Relaxed point defects in Si3N4 (P63/m)

Each is one defect in a periodic cell, named by the atoms that it adds and removes. Nearby atoms may have rearranged, and its site needn't be the most stable one. Unless it was free, the lattice is the bulk crystal's, which may come from another functional.

Se in place of one Si atom (N96SeSi71, charge +2), relaxed in r2SCAN:
168
Lattice="0 13.1733 0 11.4084 6.5866 0 -3.8028 6.5866 -11.6229" pbc="T T T"
N -2.408 8.576 -10.897
N 1.017 11.003 -10.898
N 3.802 10.975 -10.897
Si 5.4 11.621 -10.897
Si -2.129 11.692 -10.897
Si 2.425 12.017 -10.899
N -2.403 13.377 -10.898
N 5.213 13.361 -10.896
N 1.366 15.142 -10.899
Si -0.218 15.85 -10.899
Se 7.388 15.859 -10.896
N 4.838 17.543 -10.895
N -2.783 17.584 -10.897
N -0.001 17.567 -10.895
N 7.61 17.598 -10.896
Si 1.588 18.244 -10.896
Si -1.383 18.599 -10.896
Si 6.15 18.652 -10.895
N 1.409 19.967 -10.896
N 5.176 21.73 -10.894
Si 3.591 22.433 -10.894
N 0.003 8.783 -9.452
N -1.424 6.383 -9.443
Si -1.556 8.091 -9.386
N 2.782 8.767 -9.443
Si 0.226 10.501 -9.441
N -1.372 11.193 -9.442
N 6.234 11.196 -9.443
N 2.406 12.969 -9.447
Si -2.424 14.337 -9.438
Si 5.102 14.276 -9.445
Si 2.188 14.689 -9.445
N -1.022 15.347 -9.447
N 6.581 15.319 -9.428
N 3.79 15.367 -9.449
Si 3.997 17.084 -9.434
N 2.428 17.796 -9.445
N 6.183 19.556 -9.441
Si 1.394 20.91 -9.443
Si 6.009 21.293 -9.438
N 7.603 21.953 -9.446
Si 7.821 23.669 -9.443
Si -1.386 5.423 -7.983
N -2.428 8.557 -7.978
Si 3.592 9.263 -7.988
N 1.018 10.999 -7.99
N 3.804 10.98 -7.993
Si 5.4 11.64 -7.987
Si -2.204 11.664 -7.986
Si 2.423 12.017 -7.991
N -2.395 13.379 -7.994
N 5.223 13.378 -7.992
N 1.369 15.142 -7.992
Si -0.215 15.849 -7.995
N 0 17.565 -7.994
N 4.827 17.569 -7.994
N 7.606 17.568 -8.023
Si 1.589 18.245 -7.988
Si 6.213 18.608 -7.985
N 1.407 19.968 -7.992
N 5.175 21.731 -7.988
N 8.624 24.167 -7.99
Si 7.425 15.871 -7.929
N -1.413 6.377 -6.535
Si 1.385 7.743 -6.537
Si -1.583 8.098 -6.513
N -0.001 8.782 -6.542
N 2.784 8.765 -6.538
Si 0.211 10.499 -6.535
Si 7.815 10.495 -6.536
N -1.378 11.2 -6.541
N 6.233 11.203 -6.536
N 2.397 12.966 -6.542
Si 5.177 14.326 -6.53
Si 2.209 14.688 -6.543
N -1.021 15.349 -6.543
N 6.583 15.35 -6.532
N 3.801 15.367 -6.544
Si 4.007 17.084 -6.535
N 2.427 17.792 -6.539
N 6.194 19.551 -6.539
Si 8.985 20.916 -6.537
Si 6.012 21.279 -6.536
N 7.604 21.952 -6.538
N 0.001 4.39 -5.077
Si 1.591 5.072 -5.087
Si -1.385 5.426 -5.082
N 1.409 6.794 -5.086
N 5.176 8.554 -5.085
Si 3.593 9.261 -5.085
N 1.017 10.998 -5.086
N 3.803 10.978 -5.084
N 8.625 10.991 -5.083
Si 5.395 11.652 -5.084
Si 2.422 12.015 -5.089
N 5.214 13.379 -5.084
N 1.371 15.143 -5.093
N 8.976 15.14 -5.077
Si 7.395 15.849 -5.069
Si -0.211 15.85 -5.101
N 4.819 17.583 -5.087
N 7.605 17.563 -5.093
Si 9.197 18.24 -5.085
Si 6.222 18.603 -5.084
N 9.017 19.964 -5.086
Si 2.22 14.684 -3.658
N -1.021 2.175 -3.637
N 2.424 4.616 -3.631
N 6.199 6.38 -3.633
Si 1.383 7.745 -3.636
Si 6.011 8.104 -3.635
N -0.002 8.779 -3.631
N 2.783 8.764 -3.634
N 7.605 8.779 -3.627
Si 0.211 10.495 -3.635
Si 7.811 10.496 -3.635
N 6.232 11.206 -3.63
N 2.391 12.965 -3.634
N 9.996 12.964 -3.628
Si 5.184 14.327 -3.631
Si 9.816 14.691 -3.626
N 3.802 15.37 -3.631
N 6.583 15.35 -3.625
Si 4.011 17.087 -3.636
N 10.034 17.787 -3.635
Si 8.98 20.913 -3.639
Si -0.18 2.698 -2.24
Si 1.599 5.08 -2.185
Si 6.226 5.431 -2.184
N 1.408 6.794 -2.178
N 5.172 8.555 -2.183
Si 3.588 9.262 -2.182
N 1.018 10.995 -2.181
N 3.803 10.979 -2.173
N 8.63 10.98 -2.175
Si 5.393 11.656 -2.182
Si 2.418 12.011 -2.186
Si 10.015 12.02 -2.182
N 5.209 13.38 -2.177
N 1.375 15.144 -2.193
N 8.977 15.143 -2.177
Si 7.394 15.85 -2.176
N 4.821 17.586 -2.182
N 7.607 17.566 -2.179
Si 9.203 18.226 -2.183
N 9.026 19.964 -2.178
N 0 4.396 -2.147
Si 2.246 14.678 -0.785
Si 4.028 3.914 -0.732
N 2.43 4.607 -0.729
N 6.209 6.383 -0.728
Si 8.905 7.689 -0.724
Si 1.379 7.751 -0.735
Si 5.991 8.103 -0.731
N 10.384 8.732 -0.742
N -0.003 8.78 -0.724
N 2.782 8.761 -0.727
N 7.594 8.78 -0.721
Si 0.215 10.496 -0.728
Si 7.8 10.497 -0.735
N 6.232 11.21 -0.724
N 2.379 12.97 -0.725
N 9.986 12.97 -0.726
Si 5.196 14.323 -0.726
Si 9.811 14.706 -0.726
N 3.806 15.37 -0.72
N 6.584 15.353 -0.724
N 10.037 17.782 -0.728

Se in place of one Si atom (N96SeSi71, charge +1, atomic moments summing to 0.8 μB), relaxed in r2SCAN:
168
Lattice="0 13.1733 0 11.4084 6.5866 0 -3.8028 6.5866 -11.6229" pbc="T T T"
N -2.438 8.602 -10.897
N 1.021 10.998 -10.898
N 3.808 10.979 -10.893
Si -2.132 11.704 -10.899
Si 5.4 11.653 -10.894
Si 2.426 12.016 -10.898
N -2.376 13.401 -10.902
N 5.221 13.391 -10.898
N 1.362 15.146 -10.903
Si -0.217 15.863 -10.908
Se 7.28 15.873 -10.897
N 4.864 17.536 -10.894
N -2.787 17.597 -10.895
N -0.006 17.58 -10.898
N 7.639 17.659 -10.898
Si 1.59 18.244 -10.893
Si -1.389 18.619 -10.896
Si 6.187 18.655 -10.892
N 1.399 19.965 -10.888
N 5.179 21.733 -10.888
Si 3.591 22.435 -10.884
N -0.008 8.782 -9.45
Si 2.195 14.688 -9.455
N -1.019 15.362 -9.457
N -1.435 6.4 -9.441
Si -1.592 8.117 -9.4
N 2.78 8.76 -9.437
Si 0.222 10.497 -9.443
N -1.364 11.206 -9.445
N 6.23 11.21 -9.437
N 2.397 12.966 -9.447
Si -2.417 14.345 -9.444
Si 5.124 14.279 -9.403
N 3.79 15.363 -9.449
Si 4.01 17.075 -9.434
N 2.439 17.798 -9.447
N 6.183 19.562 -9.435
Si 1.381 20.913 -9.439
Si 6.017 21.295 -9.434
N 7.609 21.964 -9.444
Si 7.817 23.683 -9.44
N 6.584 15.208 -9.223
Si -1.384 5.438 -7.984
N -2.404 8.576 -7.95
Si 3.591 9.251 -7.984
N 1.021 10.994 -7.993
N 3.799 10.963 -7.991
Si 5.388 11.63 -7.976
Si -2.207 11.659 -7.992
Si 2.426 12.012 -7.992
N 5.167 13.349 -7.953
N -2.396 13.379 -8.005
N 1.374 15.147 -8.005
Si -0.208 15.857 -8.01
N 0.002 17.574 -8.001
N 4.826 17.574 -7.991
N 7.606 17.556 -7.999
Si 1.596 18.246 -7.99
Si 6.22 18.602 -7.984
N 1.407 19.968 -7.988
N 5.181 21.731 -7.985
N 8.625 24.176 -7.987
Si 7.421 15.845 -7.872
Si 2.217 14.686 -6.558
N -1.018 15.349 -6.571
Si 8.989 20.914 -6.552
N -1.405 6.381 -6.528
Si 1.391 7.738 -6.531
Si -1.571 8.104 -6.503
N 0.014 8.781 -6.528
N 2.791 8.753 -6.533
Si 0.214 10.498 -6.537
Si 7.818 10.497 -6.535
N -1.374 11.199 -6.546
N 6.232 11.195 -6.528
N 2.393 12.963 -6.544
Si 5.18 14.319 -6.511
N 6.591 15.332 -6.464
N 3.807 15.366 -6.543
Si 4.014 17.081 -6.534
N 2.433 17.792 -6.541
N 6.199 19.549 -6.537
Si 6.018 21.277 -6.533
N 7.609 21.954 -6.542
N 0.005 4.387 -5.09
Si 1.597 5.066 -5.087
Si -1.38 5.426 -5.08
N 1.413 6.788 -5.081
N 5.182 8.553 -5.083
Si 3.598 9.257 -5.085
N 1.019 10.998 -5.087
N 3.804 10.973 -5.084
N 8.627 10.994 -5.082
Si 5.395 11.648 -5.075
Si 2.424 12.014 -5.09
N 5.208 13.371 -5.064
N 1.387 15.144 -5.11
N 8.994 15.143 -5.059
Si -0.199 15.844 -5.136
N 4.822 17.582 -5.085
N 7.609 17.558 -5.078
Si 9.201 18.236 -5.091
Si 6.226 18.6 -5.083
N 9.014 19.958 -5.107
Si 7.408 15.841 -5.032
Si 2.23 14.69 -3.666
N -1.016 15.335 -3.704
Si 8.98 20.907 -3.661
N 2.43 4.614 -3.631
N 6.195 6.375 -3.632
Si 1.388 7.742 -3.633
Si 6.013 8.1 -3.632
N 0.008 8.781 -3.623
N 2.787 8.764 -3.634
N 7.605 8.779 -3.635
Si 0.214 10.499 -3.634
Si 7.816 10.495 -3.633
N 6.234 11.202 -3.622
N 2.396 12.969 -3.64
N 10.004 12.962 -3.624
Si 5.191 14.323 -3.618
Si 9.828 14.69 -3.612
N 6.593 15.337 -3.599
N 3.815 15.368 -3.638
Si 4.017 17.085 -3.633
N 10.035 17.784 -3.639
Si -0.185 2.673 -2.295
N 0.001 4.383 -2.169
Si 1.596 5.072 -2.184
Si 6.229 5.426 -2.182
N 1.41 6.793 -2.178
N 5.175 8.559 -2.182
Si 3.594 9.271 -2.187
N 1.02 11.003 -2.181
N 3.803 10.988 -2.173
N 8.629 10.986 -2.175
Si 5.398 11.657 -2.172
Si 2.419 12.025 -2.185
Si 10.023 12.014 -2.178
N 5.208 13.38 -2.164
N 8.986 15.146 -2.165
N 1.397 15.163 -2.218
Si 7.396 15.839 -2.156
N 4.825 17.58 -2.179
N 7.603 17.551 -2.172
Si 9.193 18.219 -2.19
N 8.973 19.938 -2.217
N 10.384 8.632 -0.942
Si 8.926 7.695 -0.767
Si 2.212 14.704 -0.769
Si 4.025 3.911 -0.729
N 2.44 4.621 -0.73
N 6.2 6.379 -0.728
Si 1.386 7.758 -0.738
Si 5.995 8.102 -0.73
N 0.004 8.791 -0.722
N 2.784 8.776 -0.736
N 7.591 8.776 -0.726
Si 0.213 10.51 -0.728
Si 7.812 10.488 -0.731
N 6.241 11.211 -0.716
N 2.368 12.986 -0.727
N 9.987 12.974 -0.726
Si 5.184 14.325 -0.715
Si 9.822 14.708 -0.718
N 6.583 15.347 -0.708
N 3.795 15.369 -0.717
N 10.034 17.797 -0.728

Se in place of one Si atom (N48SeSi35, charge +2), relaxed in HSE06:
84
Lattice="3.8028 -6.5866 5.8114 -7.6056 0 5.8114 -3.8028 -6.5866 -5.8114" pbc="T T T"
N -2.772 -8.78 -2.177
N -6.182 -6.378 -2.183
N -2.428 -4.612 -2.172
N -1.018 -11.018 -0.732
Si -3.601 -9.263 -0.735
N -5.171 -8.551 -0.723
N -9.025 -6.786 -0.724
N -1.421 -6.789 -0.725
Si -6.218 -5.438 -0.722
Si -1.585 -5.056 -0.709
N -4.825 -4.404 -0.724
N -1.371 -1.976 -0.729
Se -0.215 -10.487 0.726
N -7.605 -8.779 0.738
N -2.759 -8.805 0.726
N 0.007 -8.759 0.723
Si -6.014 -8.105 0.726
Si -8.987 -7.746 0.726
Si -1.446 -7.696 0.729
N -6.193 -6.382 0.724
N -2.432 -4.615 0.731
Si -4.015 -3.91 0.74
N -3.799 -2.198 0.716
Si -2.203 -1.547 0.728
Si -2.494 -12.065 2.176
Si -5.405 -11.659 2.158
N -3.811 -10.977 2.177
N -1.017 -11.016 2.184
Si -3.6 -9.261 2.186
N -5.175 -8.554 2.179
N -9.03 -6.788 2.18
N -1.414 -6.788 2.18
Si -6.213 -5.436 2.176
Si 1.373 -5.425 2.178
Si -9.162 -5.077 2.232
Si -1.596 -5.053 2.185
N -7.602 -4.392 2.168
N -4.827 -4.404 2.182
N -0.001 -4.393 2.183
Si -7.374 -2.677 2.18
Si 0.215 -2.678 2.176
N -1.368 -1.973 2.182
N -6.234 -11.201 3.622
Si -7.79 -10.473 3.574
N -2.77 -8.776 3.628
N 0.007 -8.775 3.596
Si -6.004 -8.094 3.63
Si 1.609 -8.107 3.633
Si -8.997 -7.74 3.634
Si -1.383 -7.736 3.633
N -6.2 -6.38 3.63
N 1.425 -6.378 3.632
N -2.434 -4.613 3.632
Si -4.018 -3.907 3.633
N -6.582 -2.174 3.631
N -3.798 -2.191 3.637
Si -2.205 -1.53 3.633
Si -5.18 -1.159 3.631
Si -0.181 -10.473 3.689
N -7.603 -8.775 3.661
Si -5.362 -11.665 5.031
N -3.8 -10.979 5.087
Si -3.574 -9.263 5.084
N -5.17 -8.567 5.082
N -1.391 -6.79 5.084
Si 1.306 -5.477 5.088
Si -6.225 -5.425 5.076
Si -1.61 -5.068 5.08
N -7.605 -4.391 5.084
N -4.827 -4.409 5.083
N -0.009 -4.392 5.091
Si -7.386 -2.675 5.085
N -6.221 -11.184 6.537
N -2.779 -8.758 6.535
Si -5.932 -8.072 6.536
Si -1.373 -7.742 6.537
N -6.205 -6.385 6.536
N 1.418 -6.393 6.536
N -2.439 -4.617 6.532
Si -4.02 -3.905 6.524
N -6.584 -2.175 6.538
N -5.169 -8.568 7.989
N -1.392 -6.789 7.991
N -4.827 -4.409 7.987

Se in place of one Si atom (N48SeSi35, charge +1, atomic moments summing to 0.7 μB), loosely relaxed in HSE06:
84
Lattice="3.8028 -6.5866 5.8114 -7.6056 0 5.8114 -3.8028 -6.5866 -5.8114" pbc="T T T"
N -2.768 -8.769 -2.179
N -6.239 -6.406 -2.147
N -2.4 -4.59 -2.148
Si -3.987 -3.922 -2.071
N -1.008 -11.122 -0.932
Si -3.58 -9.275 -0.734
N -5.154 -8.556 -0.716
N -9.034 -6.777 -0.724
N -1.415 -6.78 -0.727
Si -6.23 -5.443 -0.704
Si -1.567 -5.049 -0.704
N -4.822 -4.428 -0.663
N -1.367 -1.964 -0.732
Se -0.314 -10.478 0.723
N -7.598 -8.775 0.721
N -2.726 -8.815 0.725
N 0.038 -8.706 0.719
Si -6.004 -8.107 0.729
Si -8.982 -7.734 0.725
Si -1.405 -7.694 0.728
N -6.206 -6.388 0.741
N -2.414 -4.607 0.74
N -3.789 -2.197 0.729
Si -2.196 -1.524 0.728
Si -4.004 -3.913 0.764
Si -2.465 -12.069 2.211
Si -5.383 -11.655 2.151
N -3.794 -10.983 2.168
Si -3.58 -9.272 2.184
N -5.155 -8.553 2.177
N -9.032 -6.777 2.178
N -1.415 -6.786 2.185
Si -6.223 -5.436 2.183
Si 1.387 -5.426 2.162
Si -9.189 -5.055 2.217
Si -1.579 -5.054 2.188
N -7.605 -4.389 2.173
N -4.823 -4.415 2.194
N 0.012 -4.388 2.181
Si -7.372 -2.676 2.181
Si 0.221 -2.671 2.177
N -1.363 -1.962 2.186
N -1.002 -11.143 2.381
Si -7.784 -10.488 3.523
N -6.205 -11.179 3.597
N -7.597 -8.777 3.632
N -2.765 -8.776 3.63
N 0.002 -8.802 3.618
Si -5.998 -8.101 3.627
Si 1.597 -8.125 3.622
Si -8.986 -7.734 3.63
Si -1.371 -7.746 3.633
N -6.2 -6.383 3.633
N 1.373 -6.408 3.595
N -2.42 -4.608 3.631
Si -4.008 -3.911 3.629
N -6.574 -2.171 3.631
N -3.796 -2.199 3.637
Si -2.204 -1.536 3.646
Si -5.171 -1.151 3.632
Si -5.389 -11.645 5.044
Si 1.337 -5.478 5.048
N -3.805 -10.977 5.095
Si -3.571 -9.264 5.084
N -5.156 -8.557 5.077
N -1.392 -6.795 5.083
Si -6.213 -5.422 5.073
Si -1.592 -5.07 5.077
N -7.587 -4.383 5.092
N -4.814 -4.411 5.066
N 0.002 -4.4 5.081
Si -7.382 -2.665 5.084
N -6.241 -11.163 6.536
N -2.772 -8.761 6.537
Si -5.933 -8.069 6.531
Si -1.367 -7.745 6.537
N -6.181 -6.373 6.522
N 1.427 -6.374 6.533
N -2.422 -4.613 6.522
Si -4.005 -3.905 6.498
N -6.581 -2.165 6.538
N -4.813 -4.414 7.931
N -5.159 -8.563 7.985
N -1.392 -6.79 7.986

Se in place of one Si atom (N48SeSi35), loosely relaxed in HSE06:
84
Lattice="3.8028 -6.5866 5.8114 -7.6056 0 5.8114 -3.8028 -6.5866 -5.8114" pbc="T T T"
N -2.784 -8.77 -2.171
N -6.276 -6.399 -2.152
N -2.391 -4.583 -2.201
N -4.78 -4.434 -0.765
N -1.009 -11.182 -0.719
Si -3.6 -9.231 -0.71
N -5.191 -8.541 -0.723
N -9.021 -6.779 -0.726
N -1.459 -6.769 -0.726
Si -6.193 -5.427 -0.72
Si -1.587 -5.061 -0.725
N -1.372 -1.933 -0.735
Se -0.162 -11.918 0.723
N -7.61 -8.768 0.731
N -2.811 -8.735 0.73
N 0.004 -8.701 0.73
Si -6.018 -8.095 0.738
Si -1.332 -7.772 0.729
Si -8.982 -7.731 0.735
N -6.188 -6.369 0.731
N -2.413 -4.573 0.72
Si -4.005 -3.905 0.705
N -3.811 -2.187 0.716
Si -2.223 -1.536 0.719
Si -2.541 -12.05 2.217
Si -5.422 -11.634 2.177
N -0.999 -11.193 2.175
N -3.834 -10.948 2.191
Si -3.602 -9.223 2.173
N -5.196 -8.545 2.193
N -9.021 -6.785 2.195
N -1.463 -6.77 2.18
Si -6.189 -5.426 2.185
Si 1.382 -5.421 2.164
Si -9.104 -5.055 2.215
Si -1.597 -5.062 2.176
N -7.554 -4.366 2.173
N -4.798 -4.408 2.164
N -0.005 -4.378 2.178
Si 0.212 -2.67 2.183
Si -7.391 -2.638 2.173
N -1.368 -1.931 2.178
Si -0.179 -10.502 3.58
N -7.614 -8.778 3.647
N -2.771 -8.766 3.624
N -0.013 -8.798 3.629
Si 1.577 -8.121 3.598
Si -1.378 -7.729 3.607
N -6.193 -6.366 3.637
N 1.325 -6.403 3.599
N -2.433 -4.587 3.629
Si -4.017 -3.898 3.628
N -6.585 -2.152 3.633
N -3.812 -2.187 3.617
Si -2.225 -1.526 3.638
Si -5.183 -1.144 3.627
N -6.217 -11.192 3.656
Si -7.799 -10.485 3.688
Si -6.019 -8.098 3.66
Si -8.993 -7.736 3.664
Si 1.257 -5.469 5.039
Si -5.306 -11.637 5.057
N -3.753 -10.952 5.094
Si -3.589 -9.224 5.081
N -5.165 -8.545 5.089
N -1.405 -6.776 5.076
Si -6.213 -5.414 5.095
Si -1.623 -5.052 5.08
N -7.604 -4.374 5.078
N -4.824 -4.373 5.084
N -0.034 -4.365 5.084
Si -7.395 -2.662 5.082
N -6.129 -11.176 6.54
N -2.774 -8.741 6.533
Si -6.085 -8.109 6.536
Si -1.381 -7.724 6.529
N 1.332 -6.378 6.536
N -6.117 -6.335 6.533
N -2.452 -4.609 6.54
N -6.586 -2.16 6.54
Si -4.035 -3.897 6.559
N -5.163 -8.543 7.983
N -1.403 -6.77 7.988
N -4.816 -4.394 8.041

Se in place of one Si atom (N48SeSi35, charge -1, atomic moments summing to 0.7 μB), loosely relaxed in HSE06:
84
Lattice="3.8028 -6.5866 5.8114 -7.6056 0 5.8114 -3.8028 -6.5866 -5.8114" pbc="T T T"
N -2.797 -8.74 -2.185
N -6.282 -6.4 -2.16
N -2.385 -4.601 -2.192
N -1.143 -11.04 -0.838
Si -3.584 -9.258 -0.721
N -5.179 -8.544 -0.732
N -9.02 -6.779 -0.723
N -1.446 -6.777 -0.726
Si -6.204 -5.431 -0.725
Si -1.58 -5.071 -0.719
N -4.786 -4.439 -0.75
N -1.375 -1.935 -0.737
N -7.597 -8.772 0.706
N -2.818 -8.731 0.725
Si -6.007 -8.101 0.727
Si -1.331 -7.783 0.729
Si -8.963 -7.732 0.738
N -6.181 -6.375 0.728
N -2.41 -4.582 0.721
Si -4.001 -3.911 0.706
N -3.813 -2.193 0.715
Si -2.23 -1.521 0.713
N 0.015 -8.686 0.75
Se -0.059 -12.105 0.933
Si -2.539 -12.04 2.199
Si -5.435 -11.635 2.184
N -1.015 -11.178 2.201
N -3.845 -10.951 2.191
Si -3.599 -9.231 2.167
N -5.189 -8.545 2.187
N -8.947 -6.798 2.204
N -1.47 -6.777 2.182
Si -6.178 -5.434 2.185
Si 1.395 -5.419 2.166
Si -9.078 -5.07 2.225
Si -1.59 -5.068 2.178
N -7.53 -4.369 2.2
N -4.789 -4.413 2.163
N -0.002 -4.378 2.173
Si 0.213 -2.667 2.179
Si -7.386 -2.644 2.178
N -1.377 -1.942 2.17
Si -0.182 -10.523 3.589
N -7.602 -8.782 3.626
N -2.769 -8.779 3.621
N -0.014 -8.816 3.64
Si 1.57 -8.118 3.594
Si -1.374 -7.74 3.607
N -6.173 -6.371 3.637
N 1.306 -6.415 3.589
N -2.435 -4.595 3.625
Si -4.01 -3.895 3.62
N -6.583 -2.151 3.637
N -3.81 -2.185 3.609
Si -2.22 -1.525 3.634
Si -5.182 -1.14 3.631
N -6.237 -11.196 3.652
Si -7.849 -10.495 3.683
Si -6.021 -8.108 3.654
Si -8.975 -7.749 3.663
Si 1.305 -5.421 5.021
Si -5.34 -11.629 5.066
N -3.766 -10.96 5.093
Si -3.591 -9.236 5.079
N -5.161 -8.546 5.086
N -1.428 -6.792 5.074
Si -6.207 -5.418 5.091
Si -1.628 -5.066 5.079
N -7.598 -4.375 5.082
N -4.824 -4.371 5.064
N -0.061 -4.379 5.083
Si -7.396 -2.659 5.084
N -2.772 -8.753 6.534
Si -6.077 -8.107 6.536
Si -1.383 -7.729 6.529
N 1.328 -6.376 6.529
N -6.106 -6.334 6.529
N -2.455 -4.621 6.536
Si -4.029 -3.9 6.535
N -6.581 -2.152 6.538
N -6.092 -11.214 6.579
N -5.156 -8.547 7.985
N -1.412 -6.775 7.987
N -4.816 -4.385 7.986

Se in place of one Si atom (N48SeSi35, charge -2), relaxed in HSE06:
84
Lattice="3.8028 -6.5866 5.8114 -7.6056 0 5.8114 -3.8028 -6.5866 -5.8114" pbc="T T T"
N -2.782 -8.763 -2.172
N -6.244 -6.409 -2.166
N -2.438 -4.584 -2.2
N -1.033 -11.141 -0.738
Si -3.597 -9.23 -0.706
N -5.191 -8.549 -0.726
N -8.865 -6.811 -0.749
N -1.463 -6.764 -0.733
Si -6.166 -5.422 -0.744
Si -1.616 -5.052 -0.74
N -4.763 -4.434 -0.679
N -1.38 -1.942 -0.72
Se 0.025 -12.269 0.327
N -7.585 -8.784 0.738
N -2.826 -8.707 0.725
N 0.013 -8.658 0.72
Si -5.995 -8.096 0.746
Si -1.337 -7.77 0.732
Si -8.941 -7.732 0.723
N -6.188 -6.372 0.733
N -2.402 -4.575 0.737
Si -3.999 -3.914 0.742
Si -2.237 -1.505 0.73
N -3.813 -2.195 0.752
Si -2.46 -11.959 2.222
Si -5.438 -11.656 2.169
N -3.887 -10.978 2.154
Si -3.555 -9.282 2.182
N -5.175 -8.554 2.196
N -9.006 -6.789 2.188
N -1.452 -6.766 2.187
Si -6.216 -5.428 2.183
Si 1.393 -5.419 2.177
Si -1.583 -5.063 2.179
Si -9.174 -5.046 2.195
N -7.585 -4.369 2.186
N -4.81 -4.42 2.192
N 0.007 -4.371 2.179
Si 0.218 -2.66 2.18
Si -7.403 -2.644 2.184
N -1.366 -1.943 2.174
N -1.286 -10.849 2.386
N -6.22 -11.205 3.64
Si -0.269 -10.478 3.591
N -7.612 -8.785 3.64
N -2.818 -8.688 3.644
Si 1.562 -8.106 3.621
Si -1.384 -7.727 3.621
N -6.203 -6.374 3.641
N 1.331 -6.385 3.614
N -2.431 -4.603 3.632
Si -4.013 -3.914 3.635
N -6.58 -2.156 3.643
N -3.796 -2.215 3.604
Si -2.22 -1.515 3.634
Si -5.157 -1.161 3.623
Si -7.807 -10.503 3.691
N -0.013 -8.762 3.696
Si -6.011 -8.114 3.656
Si -8.983 -7.733 3.657
Si -5.283 -11.667 5.036
N -3.728 -10.95 5.043
Si -3.59 -9.227 5.081
N -5.169 -8.546 5.1
N -1.416 -6.775 5.091
Si -6.227 -5.415 5.094
Si 1.278 -5.438 5.074
Si -1.619 -5.058 5.086
N -7.616 -4.372 5.081
N -4.835 -4.372 5.082
N -0.043 -4.357 5.073
Si -7.401 -2.656 5.087
N -6.08 -11.247 6.488
N -2.782 -8.749 6.544
Si -6.079 -8.101 6.543
Si -1.382 -7.734 6.535
N 1.299 -6.375 6.542
N -6.102 -6.322 6.538
N -2.474 -4.636 6.53
N -6.567 -2.156 6.535
Si -4.035 -3.903 6.554
N -5.167 -8.528 8.001
N -1.434 -6.794 7.99
N -4.819 -4.381 8.023

Se in place of one Si atom (N48SeSi35, charge -3, atomic moments summing to 0.7 μB), loosely relaxed in HSE06:
84
Lattice="3.8028 -6.5866 5.8114 -7.6056 0 5.8114 -3.8028 -6.5866 -5.8114" pbc="T T T"
N -2.81 -8.706 -2.2
N -6.227 -6.41 -2.181
N -2.441 -4.599 -2.204
N -1.253 -10.864 -0.867
N -8.887 -6.807 -0.764
Si -6.173 -5.418 -0.757
Si -3.557 -9.276 -0.726
N -5.17 -8.562 -0.736
N -1.449 -6.773 -0.732
Si -1.612 -5.064 -0.744
N -4.765 -4.429 -0.69
N -1.38 -1.959 -0.729
Se 0.081 -12.469 0.679
N -7.581 -8.772 0.701
N -2.836 -8.7 0.722
N 0.023 -8.652 0.746
Si -5.983 -8.105 0.729
Si -1.339 -7.786 0.729
Si -8.948 -7.721 0.721
N -6.169 -6.372 0.715
N -2.402 -4.586 0.731
Si -3.994 -3.912 0.73
N -3.81 -2.193 0.739
Si -2.234 -1.497 0.716
Si -2.467 -11.953 2.206
N -3.913 -10.993 2.161
Si -3.538 -9.305 2.178
N -5.162 -8.562 2.182
N -8.914 -6.799 2.2
N -1.457 -6.771 2.184
Si -6.206 -5.436 2.174
Si 1.418 -5.406 2.184
Si -9.152 -5.069 2.198
Si -1.576 -5.067 2.178
N -7.567 -4.376 2.201
N -4.806 -4.417 2.176
N 0.01 -4.373 2.181
Si -7.399 -2.656 2.181
Si 0.222 -2.658 2.17
N -1.378 -1.966 2.158
N -1.349 -10.779 2.393
N -6.266 -11.224 3.647
Si -0.273 -10.476 3.574
N -7.589 -8.769 3.611
N -2.826 -8.685 3.647
Si -6.003 -8.114 3.637
Si 1.568 -8.101 3.613
Si -1.385 -7.733 3.616
N -6.168 -6.371 3.635
N 1.355 -6.392 3.608
N -2.441 -4.615 3.623
Si -4.011 -3.909 3.618
N -6.577 -2.161 3.636
N -3.79 -2.209 3.59
Si -2.203 -1.521 3.63
Si -5.157 -1.162 3.616
Si -7.868 -10.479 3.702
N -0.008 -8.764 3.695
Si -8.966 -7.744 3.653
Si -5.328 -11.663 5.041
N -3.751 -10.961 5.043
Si 1.341 -5.379 5.049
Si -3.598 -9.238 5.077
N -5.17 -8.548 5.093
N -1.436 -6.789 5.085
Si -6.217 -5.417 5.089
Si -1.633 -5.07 5.086
N -7.614 -4.38 5.073
N -4.837 -4.364 5.058
N -0.079 -4.385 5.081
Si -7.396 -2.663 5.083
N -6.076 -11.297 6.519
N -2.783 -8.76 6.539
Si -6.074 -8.096 6.54
Si -1.385 -7.739 6.527
N 1.322 -6.365 6.532
N -6.088 -6.317 6.535
N -2.492 -4.648 6.524
Si -4.038 -3.889 6.53
N -6.542 -2.198 6.526
N -5.159 -8.536 7.994
N -1.444 -6.801 7.981
Si -1.67 -5.073 7.987
N -4.811 -4.364 7.977
